Relaxed structures: P-3m1 Ge2Sb2Te5(0001) on C2/c SrSiO3(10-1)

6 cells of Ge2Sb2Te5(0001) on 1 of SrSiO3(10-1), with [1-100] along [010]; the film is strained by +2.8% and −3.1% in the plane and +0.5% along its normal. The learned potential PET-MAD placed the film on the substrate, for up to three pairs of terminations. DFT then relaxed up to 6 Å on each side of the interface, with the rest of the substrate held and the rest of the film rigid, and the same atoms of each slab alone.

The interface (24 Ge, 72 O, 24 Sb, 24 Si, 24 Sr and 60 Te atoms), relaxed in r2SCAN+rVV10:
228
Lattice="7.1194 0 0 0 13.0894 0 0 0 67.2" pbc="T T F"
O 2.652 4.014 7.196
O 0.899 10.55 7.195
Sr 1.597 2.084 8.185
Sr 1.968 8.631 8.185
Si 3.199 4.836 8.411
Si 0.361 11.38 8.41
O 4.858 4.779 8.634
O 5.822 11.328 8.639
O 2.848 6.376 8.745
O 0.72 12.918 8.739
O 6.605 2.725 8.878
O 4.081 9.27 8.871
Si 5.866 3.917 9.619
Si 4.815 10.461 9.618
Sr 5.453 0.608 9.758
O 2.6 3.989 9.77
Sr 5.224 7.15 9.757
O 0.963 10.532 9.767
O 2.925 1.468 10.368
O 0.639 8.012 10.366
O 6.627 5.027 10.488
O 4.05 11.567 10.488
O 4.903 3.101 10.727
O 5.778 9.644 10.725
Si 3.258 2.953 10.882
Si 0.304 9.496 10.88
Sr 1.66 5.887 11.188
Sr 1.899 12.432 11.187
O 6.477 0.153 11.846
O 4.201 6.697 11.847
O 2.894 3.55 12.31
O 0.666 10.095 12.308
Sr 5.401 4.478 12.897
Sr 5.278 11.023 12.897
Si 6.816 0.875 13.222
Si 3.863 7.42 13.222
O 1.352 0.754 13.407
O 2.208 7.298 13.407
O 6.443 2.378 13.601
O 0.46 5.364 13.562
O 4.236 8.922 13.601
O 3.1 11.909 13.562
Sr 1.78 3.199 14.441
Si 1.192 6.471 14.441
O 4.501 6.471 14.441
Sr 1.78 9.743 14.441
Si 2.368 13.016 14.441
O 6.178 13.016 14.441
O 3.1 1.034 15.32
O 4.236 4.02 15.281
O 0.46 7.578 15.32
O 6.443 10.565 15.281
O 2.208 5.644 15.475
O 1.352 12.189 15.475
Si 3.863 5.522 15.66
Si 6.816 12.067 15.66
Sr 5.278 1.92 15.985
Sr 5.401 8.464 15.985
O 0.657 2.791 16.6
O 2.903 9.335 16.6
O 4.216 6.254 17.033
O 6.463 12.799 17.033
Sr 1.841 0.581 17.648
Sr 1.718 7.125 17.648
Si 0.303 3.523 17.973
Si 3.256 10.068 17.973
O 5.767 3.401 18.158
O 4.912 9.946 18.158
O 4.02 1.466 18.314
O 6.659 8.011 18.314
O 0.676 5.025 18.352
O 2.884 11.57 18.352
O 0.942 2.574 19.192
Si 4.751 2.574 19.192
Sr 5.34 5.846 19.192
O 2.618 9.118 19.192
Si 5.928 9.118 19.192
Sr 5.34 12.391 19.192
O 0.676 0.122 20.032
O 2.884 6.667 20.032
O 4.02 3.681 20.071
O 6.659 10.226 20.071
O 5.767 1.747 20.226
O 4.912 8.291 20.226
Si 0.303 1.625 20.411
Si 3.256 8.169 20.411
Sr 1.839 4.577 20.746
Sr 1.724 11.121 20.742
O 6.454 5.505 21.33
O 4.225 12.049 21.309
O 0.652 2.35 21.788
O 2.907 8.894 21.788
Sr 5.23 3.183 22.428
Sr 5.463 9.718 22.421
Si 3.868 12.67 22.731
Si 6.822 6.124 22.751
O 1.347 5.963 22.913
O 2.226 12.508 22.9
O 3.074 4.034 23.15
O 0.495 10.583 23.149
O 4.2 1.068 23.236
O 6.497 7.615 23.253
Sr 1.689 1.91 23.89
O 6.154 5.112 23.881
Sr 1.887 8.449 23.896
O 4.541 11.651 23.851
Si 2.322 5.154 24.015
Si 1.259 11.698 24.007
O 6.417 2.687 24.788
O 3.073 6.345 24.753
O 4.276 9.225 24.761
O 0.526 12.894 24.753
O 1.298 4.309 25.004
O 2.284 10.849 24.99
Si 6.76 4.211 25.179
Si 3.942 10.751 25.152
Sr 5.535 0.473 25.441
Sr 5.175 7.039 25.468
O 6.199 4.964 26.449
O 4.521 11.496 26.414
Te 0.268 7.255 28.317
Te 0.244 11.579 28.349
Te 3.763 0.737 28.405
Te 0.224 2.745 28.37
Te 3.753 4.99 28.351
Te 3.815 9.298 28.383
Sb 1.382 4.967 30.044
Sb 4.946 11.516 30.042
Sb 1.292 0.633 30.093
Sb 4.897 2.828 30.073
Sb 4.893 7.158 30.077
Sb 1.357 9.333 30.051
Te 2.475 7.177 32.046
Te 6.022 0.631 32.064
Te 2.466 2.866 32.067
Te 6.031 9.39 32.053
Te 2.493 11.541 32.134
Te 6.044 5.008 32.157
Ge 3.58 0.613 33.765
Ge 0.02 2.794 33.765
Ge 3.58 4.976 33.765
Ge 0.02 7.158 33.765
Ge 3.58 9.339 33.765
Ge 0.02 11.521 33.765
Te 1.211 0.641 35.493
Te 4.771 2.823 35.493
Te 1.211 5.004 35.493
Te 4.771 7.186 35.493
Te 1.211 9.367 35.493
Te 4.771 11.549 35.493
Ge 5.945 0.613 37.223
Ge 2.385 2.795 37.223
Ge 5.945 4.977 37.223
Ge 2.385 7.158 37.223
Ge 5.945 9.34 37.223
Ge 2.385 11.521 37.223
Te 3.555 0.635 38.886
Te 7.115 2.817 38.886
Te 3.555 4.998 38.886
Te 7.115 7.18 38.886
Te 3.555 9.361 38.886
Te 7.115 11.543 38.886
Sb 1.165 0.621 40.929
Sb 4.725 2.803 40.929
Sb 1.165 4.984 40.929
Sb 4.725 7.166 40.929
Sb 1.165 9.348 40.929
Sb 4.725 11.529 40.929
Te 5.883 0.634 42.632
Te 2.324 2.816 42.632
Te 5.883 4.997 42.632
Te 2.324 7.179 42.632
Te 5.883 9.36 42.632
Te 2.324 11.542 42.632
Te 3.658 0.634 45.782
Te 0.098 2.815 45.782
Te 3.658 4.997 45.782
Te 0.098 7.178 45.782
Te 3.658 9.36 45.782
Te 0.098 11.542 45.782
Sb 1.246 0.615 47.484
Sb 4.806 2.797 47.484
Sb 1.246 4.978 47.484
Sb 4.806 7.16 47.484
Sb 1.246 9.341 47.484
Sb 4.806 11.523 47.484
Te 5.981 0.637 49.527
Te 2.422 2.819 49.527
Te 5.981 5 49.527
Te 2.422 7.182 49.527
Te 5.981 9.364 49.527
Te 2.422 11.545 49.527
Ge 3.58 0.613 51.188
Ge 0.02 2.794 51.188
Ge 3.58 4.976 51.188
Ge 0.02 7.158 51.188
Ge 3.58 9.339 51.188
Ge 0.02 11.521 51.188
Te 1.211 0.641 52.917
Te 4.771 2.823 52.917
Te 1.211 5.004 52.917
Te 4.771 7.186 52.917
Te 1.211 9.367 52.917
Te 4.771 11.549 52.917
Ge 5.945 0.613 54.646
Ge 2.385 2.795 54.646
Ge 5.945 4.977 54.646
Ge 2.385 7.158 54.646
Ge 5.945 9.34 54.646
Ge 2.385 11.521 54.646
Te 3.503 0.639 56.305
Te 7.063 2.821 56.305
Te 3.503 5.002 56.305
Te 7.063 7.184 56.305
Te 3.503 9.366 56.305
Te 7.063 11.547 56.305
Sb 1.074 0.618 58.328
Sb 4.633 2.799 58.328
Sb 1.074 4.981 58.328
Sb 4.633 7.162 58.328
Sb 1.074 9.344 58.328
Sb 4.633 11.525 58.328
Te 5.769 0.64 60.033
Te 2.209 2.822 60.033
Te 5.769 5.003 60.033
Te 2.209 7.185 60.033
Te 5.769 9.367 60.033
Te 2.209 11.548 60.033

The strained slab of P-3m1 Ge2Sb2Te5(0001) alone (24 Ge, 24 Sb and 60 Te atoms), relaxed in r2SCAN+rVV10:
108
Lattice="7.1194 0 0 0 13.0894 0 0 0 44.8" pbc="T T F"
Te 3.812 0.665 6.562
Te 0.252 2.846 6.561
Te 3.812 5.027 6.561
Te 0.252 7.208 6.562
Te 3.812 9.391 6.564
Te 0.253 11.572 6.564
Sb 1.379 0.64 8.266
Sb 4.939 2.821 8.266
Sb 1.38 5.002 8.266
Sb 4.939 7.183 8.266
Sb 1.379 9.365 8.267
Sb 4.939 11.548 8.266
Te 6.062 0.667 10.281
Te 2.502 2.848 10.281
Te 6.062 5.03 10.281
Te 2.502 7.211 10.281
Te 6.061 9.392 10.28
Te 2.501 11.575 10.281
Ge 3.609 0.632 11.96
Ge 0.049 2.814 11.96
Ge 3.609 4.996 11.96
Ge 0.049 7.177 11.96
Ge 3.609 9.359 11.96
Ge 0.049 11.54 11.96
Te 1.24 0.661 13.689
Te 4.8 2.842 13.689
Te 1.24 5.024 13.689
Te 4.8 7.205 13.689
Te 1.24 9.387 13.689
Te 4.8 11.569 13.689
Ge 5.974 0.633 15.418
Ge 2.414 2.815 15.418
Ge 5.974 4.996 15.418
Ge 2.414 7.178 15.418
Ge 5.974 9.359 15.418
Ge 2.414 11.541 15.418
Te 3.584 0.655 17.081
Te 0.025 2.836 17.081
Te 3.584 5.018 17.081
Te 0.025 7.199 17.081
Te 3.584 9.381 17.081
Te 0.025 11.563 17.081
Sb 1.194 0.641 19.124
Sb 4.754 2.822 19.124
Sb 1.194 5.004 19.124
Sb 4.754 7.186 19.124
Sb 1.194 9.367 19.124
Sb 4.754 11.549 19.124
Te 5.912 0.654 20.827
Te 2.353 2.835 20.827
Te 5.912 5.017 20.827
Te 2.353 7.199 20.827
Te 5.912 9.38 20.827
Te 2.353 11.562 20.827
Te 3.687 0.653 23.977
Te 0.127 2.835 23.977
Te 3.687 5.017 23.977
Te 0.127 7.198 23.977
Te 3.687 9.38 23.977
Te 0.127 11.561 23.977
Sb 1.275 0.635 25.68
Sb 4.835 2.816 25.68
Sb 1.275 4.998 25.68
Sb 4.835 7.179 25.68
Sb 1.275 9.361 25.68
Sb 4.835 11.543 25.68
Te 6.01 0.657 27.722
Te 2.451 2.838 27.722
Te 6.01 5.02 27.722
Te 2.451 7.202 27.722
Te 6.01 9.383 27.722
Te 2.451 11.565 27.722
Ge 3.609 0.632 29.383
Ge 0.049 2.814 29.383
Ge 3.609 4.996 29.383
Ge 0.049 7.177 29.383
Ge 3.609 9.359 29.383
Ge 0.049 11.54 29.383
Te 1.24 0.661 31.112
Te 4.8 2.842 31.112
Te 1.24 5.024 31.112
Te 4.8 7.205 31.112
Te 1.24 9.387 31.112
Te 4.8 11.569 31.112
Ge 5.974 0.633 32.841
Ge 2.414 2.815 32.841
Ge 5.974 4.996 32.841
Ge 2.414 7.178 32.841
Ge 5.974 9.359 32.841
Ge 2.414 11.541 32.841
Te 3.532 0.659 34.5
Te 7.092 2.841 34.5
Te 3.532 5.022 34.5
Te 7.092 7.204 34.5
Te 3.532 9.385 34.5
Te 7.092 11.567 34.5
Sb 1.103 0.637 36.523
Sb 4.662 2.819 36.523
Sb 1.103 5 36.523
Sb 4.662 7.182 36.523
Sb 1.103 9.364 36.523
Sb 4.662 11.545 36.523
Te 5.798 0.66 38.228
Te 2.238 2.841 38.228
Te 5.798 5.023 38.228
Te 2.238 7.205 38.228
Te 5.798 9.386 38.228
Te 2.238 11.568 38.228
